Cr3Mg4Al4 (Cm)

Cr3Mg4Al4 was derived from Cr3Al8 (C2/m; itself a constructed crystal) by replacing 50% of the Al by In in an ordered pattern, then replacing In by Mg.

We optimised the atoms and lattice with plane-wave r2SCAN in our DFT code, keeping the symmetry. For comparison we relaxed it with PBEsol (our DFT code) and the machine-learned potential PET-OMat-S.

Computing times, on virtual CPUs of a shared AMD EPYC server
Method | k-points | One run
r2SCAN (our DFT code) | 9×9×3 | 2.1 min on 2 CPUs
r2SCAN (VASP) | 9×9×3 | not given
PBEsol (our DFT code) | 9×9×3 | 2.4 min on 1 CPU
r2SCAN (our DFT code, second run) | 9×9×3 | 2.1 min on 2 CPUs
HSE06 (our DFT code) | 5×5×2 | 2.6 min on 2 CPUs
PET-OMat-S | n/a | under 1 s on 1 CPU
PBEsol+DMFT (w2dynamics) | 10×10×10 | not given
One run is the wall time to compute the 11-atom cell from scratch, at fixed geometry with those k-points, plus any analysis of its bands, orbitals and charges, which differs between methods. DMFT's k-points and times are for primitive cells, which can have fewer atoms, and one run covers its bands and all the iterations of its loop.

r2SCAN tends to overstate a metal's moments. Bulk Cr3Mg4Al4 was computed with parallel spins. At its relaxed geometry under PBEsol, the lower of two antiparallel starts ends about 50 meV per magnetic atom higher, and no other order was tried.

The crystal is monoclinic (Cm). Its primitive cell in extended XYZ format, in Å:
11
Lattice="4.4029 -2.1031 -0.1973 4.4029 2.1031 -0.1973 -2.7773 0 10.441" pbc="T T T"
Al 0.729 0 2.82
Al 5.24 0 7.219
Al -0.03 0 9.378
Al 4.283 0 4.55
Mg 6.117 0 0.642
Mg 1.716 0 5.504
Mg 3.436 0 1.768
Mg 2.597 0 8.294
Cr 6.032 0 9.956
Cr -0.841 0 6.712
Cr 6.89 0 3.435

At 0 K, PET-OMat-S finds no imaginary vibration in a supercell of 44 atoms. In r2SCAN it is unstable against its elements.

Property | Method and value
Formation energy (eV/atom) | r2SCAN gives 0.047, PBEsol gives 0.217, PET-OMat-S gives 0.152
Spin moment per atom (μB) | r2SCAN gives 1.03, PBEsol gives 0.90
Volume per atom (Å³) | r2SCAN gives 17.37, PBEsol gives 16.67, PET-OMat-S gives 17.17
Bulk modulus (GPa) | PET-OMat-S gives 65

It has no band gap in r2SCAN. Dynamical mean-field theory (PBEsol+DMFT in w2dynamics; U = 4.5 eV and J = 0.7 eV on Cr d) describes the paramagnet at 600 K. Such results depend on U and J. The paramagnet is a bad metal, in which d electrons of Cr scatter too strongly to form quasiparticles, so it has no mass enhancement. It has unscreened d moments of up to 3.8 μB.